Relaxed surfaces of Ca3Ba2Si2N6 (C2/c)

Miller indices refer to the conventional cell with roughly a = 10.1 Å, b = 6.2 Å, c = 13.4 Å, beta = 100.0°. A slab's termination, or an adsorbate's site, needn't be the most stable one. Unless it was free, the lattice is the bulk crystal's, which may come from another functional.

A (11-2) slab (12 Ba, 18 Ca, 36 N and 12 Si atoms), relaxed in r2SCAN:
78
Lattice="5.9381 0 0 -2.5254 16.4612 0 0 0 28.0207" pbc="T T F"
N 0.191 2.773 8.211
Ba -1.398 10.867 8.162
Ca 3.075 14.1 8.249
Ba 3.62 3.022 8.513
N 2.623 16.445 8.552
Ca -0.905 7.115 8.661
N 1.814 11.688 8.682
Si 0.348 1.221 8.779
N -0.742 13.407 8.875
Ca 0.353 15.663 9.022
N 0.251 9.096 9.238
N 3.21 5.811 9.308
Si 0.735 12.783 9.599
Si 1.335 10.352 9.799
N 1.529 0.9 10.003
N 1.701 14.107 10.162
Ba 0.979 4.136 10.292
Ca 1.782 7.476 10.401
N 2.677 9.697 10.722
Si 3.998 5.611 10.842
N -0.425 6.491 10.775
N 0.358 11.511 10.837
Ca 3.087 15.891 10.93
Ba 3.655 12.342 11.207
N 4.128 3.909 11.43
Ca -1.145 8.872 11.382
Ca 2.381 1.339 12.205
N 2.971 6.117 12.228
Ba 0.741 14.042 12.637
Si 3.097 4.42 12.841
N 4.389 0.295 12.897
N 1.584 3.596 12.914
Ca 1.385 10.467 12.853
N -1.916 14.784 12.866
Ca 5.366 2.554 13.14
Ba 0.156 5.92 13.374
N -0.507 9.11 13.659
N 2.56 12.389 13.785
Si 3.236 16.129 13.788
N 0.884 0.957 14.235
Si 3.621 13.679 14.233
N 3.952 4.236 14.362
Ba 3.288 7.426 14.646
Ca 4.016 10.792 14.88
N 1.86 9.75 15.107
N -0.945 13.052 15.124
Ca 2.059 2.88 15.167
Si 0.348 8.926 15.18
N 2.835 15.023 15.155
Ba 0.178 15.766 15.384
N 0.473 7.23 15.793
Ca 1.064 12.007 15.816
Ca 4.589 4.475 16.638
N -0.684 9.437 16.591
Ba 5.728 1.004 16.813
Ca 3.77 13.917 17.091
N 3.086 1.835 17.184
N 3.869 6.856 17.246
Si -0.554 7.735 17.179
N 0.767 3.649 17.299
Ca 1.662 5.87 17.62
Ba 2.465 9.211 17.729
N -0.782 15.701 17.858
N 1.916 12.447 18.018
Si 2.109 2.995 18.222
Si 2.709 0.564 18.421
N 0.234 7.535 18.712
N 3.193 4.25 18.783
Ca 0.566 14.145 18.999
N 1.661 16.401 19.146
Si 3.096 12.126 19.242
N 1.63 1.658 19.339
Ca 4.35 6.232 19.36
Ba -0.176 10.324 19.507
N -1.704 13.363 19.469
N 3.253 10.573 19.81
Ca -2.156 15.708 19.772
Ba 4.842 2.479 19.859
